Trigonal LaPtAl4Ge2 from first principles

This crystal was built from LaNiAl4Ge2 (R-3m; itself a constructed crystal) by replacing Ni by Pt.

The geometry is from r2SCAN (500 eV cutoff) under symmetry constraints. Values from the hybrid HSE06, PBEsol and the machine-learned potential SevenNet-l3i5 follow a separate relaxation.

Computing times, on virtual CPUs of a shared AMD EPYC server
Method | k-points | One run
r2SCAN | 10×10×10 | 82 s on 1 CPU
PBEsol | 10×10×10 | 46 s on 1 CPU
r2SCAN (second run) | 10×10×10 | 54 s on 1 CPU
HSE06 | 8×8×8 | 1.8 min on 8 CPUs
HSE12 | 8×8×8 | 41 s on 8 CPUs
SevenNet-l3i5 | n/a | under 1 s on 1 CPU
One run is the wall time to compute the 8-atom cell from scratch, at fixed geometry with those k-points, plus any analysis of its bands, orbitals and charges, which differs between methods.

HSE06 tends to make a metal's bands too wide and its moments too large, so a GGA is often nearer to measurement. The density of states is a broadened average over interpolated bands, and can be 20% or more from the value at the Fermi level itself.

The crystal is trigonal (R-3m). Its primitive cell in POSCAR format:
LaPtAl4Ge2
1.0
-2.0992 3.6359 0
-2.0992 -3.6359 0
2.0992 -1.212 10.7253
Al Pt Ge La
4 1 2 1
Direct
0.3805 0.1902 0.5707
0.6195 0.8098 0.4293
0.8433 0.4216 0.2649
0.1567 0.5784 0.7351
0 0.5 0.5
0.5476 0.2738 0.8213
0.4524 0.7262 0.1787
0 0 0

At 0 K, r2SCAN finds no imaginary vibration at the zone centre.

Formation energy (eV/atom): r2SCAN gives −0.775, HSE06 gives −0.788, PBEsol gives −0.687, SevenNet-l3i5 gives −0.703
Volume per atom (Å³): r2SCAN gives 20.47, HSE06 gives 20.45, PBEsol gives 20.12, SevenNet-l3i5 gives 20.78
Bulk modulus (GPa): HSE06 gives 93, PBEsol gives 92, SevenNet-l3i5 gives 90
Density of states at E_F (states/eV per atom): r2SCAN gives 0.20, HSE06 gives 0.17, PBEsol gives 0.24
Shear modulus (GPa): HSE06 gives 54, PBEsol gives 49, SevenNet-l3i5 gives 27
Debye temperature from elasticity (K): HSE06 gives 363, PBEsol gives 348, SevenNet-l3i5 gives 260
Highest phonon at Γ (cm⁻¹): r2SCAN gives 316, HSE06 gives 318, PBEsol gives 316, SevenNet-l3i5 gives 266

It has no band gap in r2SCAN. It has none in HSE06 or HSE12 either.